Relaxed structures: SrCuCrAs2

In SrCuCrAs2, one Sr atom in 5 was replaced by Ca, Zr or Ba. All runs used one cell of 25 atoms, in which the atoms and the lattice relaxed.

SrCuCrAs2 (I-4m2), spin-polarized, relaxed in PBEsol:
{"group": "I-4m2", "cell": {"a": 4.008, "c": 12.101}, "sites": [["As", "4e", 0, 0, 0.3642], ["Cr", "2d", 0, 0.5, 0.75], ["Cu", "2c", 0, 0.5, 0.25], ["Sr", "2a", 0, 0, 0]]}

Ca substituting for Sr in SrCuCrAs2 (I-4m2), 1 in 5, spin-polarized, relaxed in r2SCAN:
{"group": "I-4", "cell": {"a": 9.04, "c": 12.4}, "sites": [["As", "4e", 0, 0, 0.364], ["As", "8g", 0.0965, 0.7032, 0.8645], ["As", "8g", 0.1005, 0.7019, 0.1372], ["Ca", "2a", 0, 0, 0], ["Cr", "2d", 0, 0.5, 0.75], ["Cr", "8g", 0.0997, 0.199, 0.2496], ["Cu", "2c", 0, 0.5, 0.25], ["Cu", "8g", 0.1012, 0.2013, 0.7466], ["Sr", "8g", 0.1017, 0.6991, 0.4996]]}

Ca substituting for Sr in SrCuCrAs2 (I-4m2), 1 in 5, spin-polarized, relaxed in PBEsol:
{"group": "I-4", "cell": {"a": 8.931, "c": 12.031}, "sites": [["As", "4e", 0, 0, 0.3657], ["As", "8g", 0.0968, 0.7029, 0.8663], ["As", "8g", 0.1005, 0.7018, 0.1354], ["Ca", "2a", 0, 0, 0], ["Cr", "2d", 0, 0.5, 0.75], ["Cr", "8g", 0.0998, 0.199, 0.2495], ["Cu", "2c", 0, 0.5, 0.25], ["Cu", "8g", 0.101, 0.2013, 0.747], ["Sr", "8g", 0.1011, 0.6992, 0.4996]]}

Zr substituting for Sr in SrCuCrAs2 (I-4m2), 1 in 5, spin-polarized, relaxed in r2SCAN:
{"group": "I-4", "cell": {"a": 8.955, "c": 12.22}, "sites": [["As", "4e", 0, 0, 0.3695], ["As", "8g", 0.0863, 0.7137, 0.8719], ["As", "8g", 0.1025, 0.707, 0.1362], ["Cr", "2d", 0, 0.5, 0.75], ["Cr", "8g", 0.0993, 0.1945, 0.2487], ["Cu", "2c", 0, 0.5, 0.25], ["Cu", "8g", 0.1038, 0.2055, 0.7371], ["Sr", "8g", 0.1014, 0.6977, 0.4978], ["Zr", "2a", 0, 0, 0]]}

Zr substituting for Sr in SrCuCrAs2 (I-4m2), 1 in 5, spin-polarized, relaxed in PBEsol:
{"group": "I-4", "cell": {"a": 8.793, "c": 11.897}, "sites": [["As", "4e", 0, 0, 0.3707], ["As", "8g", 0.0763, 0.7189, 0.875], ["As", "8g", 0.1084, 0.7104, 0.137], ["Cr", "2d", 0, 0.5, 0.75], ["Cr", "8g", 0.0972, 0.1914, 0.2459], ["Cu", "2c", 0, 0.5, 0.25], ["Cu", "8g", 0.1066, 0.2114, 0.7287], ["Sr", "8g", 0.1009, 0.6979, 0.4963], ["Zr", "2a", 0, 0, 0]]}

Ba substituting for Sr in SrCuCrAs2 (I-4m2), 1 in 5, spin-polarized, relaxed in r2SCAN:
{"group": "I-4", "cell": {"a": 9.111, "c": 12.562}, "sites": [["As", "4e", 0, 0, 0.3614], ["As", "8g", 0.1002, 0.698, 0.1389], ["As", "8g", 0.1021, 0.6974, 0.8604], ["Ba", "2a", 0, 0, 0], ["Cr", "2d", 0, 0.5, 0.75], ["Cr", "8g", 0.1, 0.2003, 0.2503], ["Cu", "2c", 0, 0.5, 0.25], ["Cu", "8g", 0.0993, 0.1995, 0.7515], ["Sr", "8g", 0.0981, 0.7006, 0.5]]}

Ba substituting for Sr in SrCuCrAs2 (I-4m2), 1 in 5, spin-polarized, relaxed in PBEsol:
{"group": "I-4", "cell": {"a": 8.98, "c": 12.248}, "sites": [["As", "4e", 0, 0, 0.3634], ["As", "8g", 0.1001, 0.6984, 0.1372], ["As", "8g", 0.1016, 0.6978, 0.862], ["Ba", "2a", 0, 0, 0], ["Cr", "2d", 0, 0.5, 0.75], ["Cr", "8g", 0.0999, 0.2002, 0.2505], ["Cu", "2c", 0, 0.5, 0.25], ["Cu", "8g", 0.0995, 0.1995, 0.7509], ["Sr", "8g", 0.0991, 0.7004, 0.5001]]}
